Relaxed crystal structures

Nb3SCl7 (P3m1), relaxed in r2SCAN+rVV10:
{"group": "P3m1", "cell": {"a": 6.803, "c": 6.062}, "sites": [["Nb", "3d", 0.1387, 0.8613, 0], ["S", "1a", 0, 0, 0.2866], ["Cl", "1b", "1/3", "2/3", 0.7767], ["Cl", "3d", 0.5006, 0.4994, 0.2218], ["Cl", "3d", 0.8314, 0.1686, 0.742]]}

Nb3ICl6 (I4/mmm), relaxed in r2SCAN+rVV10:
{"group": "I4/mmm", "cell": {"a": 10.151, "c": 10.279}, "sites": [["Nb", "4e", 0, 0, 0.1892], ["Nb", "8i", 0.2048, 0, 0], ["Cl", "8h", 0.239, 0.239, 0], ["Cl", "16n", 0, 0.2348, 0.2393], ["I", "4c", 0, 0.5, 0]]}

Ta2NbCl7 (I4/m), relaxed in r2SCAN+rVV10:
{"group": "I4/m", "cell": {"a": 7.783, "c": 14.648}, "sites": [["Nb", "4e", 0, 0, 0.1443], ["Ta", "8h", 0.2409, 0.9175, 0], ["Cl", "8h", 0.4015, 0.195, 0], ["Cl", "16i", 0.2994, 0.8973, 0.1616], ["Cl", "4e", 0, 0, 0.3117]]}

Nb3Cl7 (I4/m), relaxed in r2SCAN+rVV10:
{"group": "I4/m", "cell": {"a": 7.759, "c": 14.771}, "sites": [["Nb", "4e", 0, 0, 0.1456], ["Nb", "8h", 0.2438, 0.9166, 0], ["Cl", "8h", 0.404, 0.1966, 0], ["Cl", "16i", 0.2977, 0.8982, 0.162], ["Cl", "4e", 0, 0, 0.3109]]}

CuNbCl6 (Cm), relaxed in r2SCAN+rVV10:
{"group": "Cm", "cell": {"a": 6.075, "b": 10.895, "c": 5.75, "beta": 93.12}, "sites": [["Nb", "2a", 0, 0, 0], ["Cu", "2a", 0.2949, 0, 0.6145], ["Cl", "2a", 0.3483, 0, 0.2287], ["Cl", "4b", 0.8613, 0.1508, 0.2314], ["Cl", "2a", 0.6967, 0, 0.7282], ["Cl", "4b", 0.161, 0.1664, 0.7708]]}

Nb3BrCl6 (I4/mmm), relaxed in r2SCAN+rVV10:
{"group": "I4/mmm", "cell": {"a": 9.724, "c": 10.529}, "sites": [["Nb", "4e", 0, 0, 0.1849], ["Nb", "8i", 0.214, 0, 0], ["Cl", "8h", 0.2497, 0.2497, 0], ["Cl", "16n", 0, 0.2448, 0.2335], ["Br", "4c", 0, 0.5, 0]]}
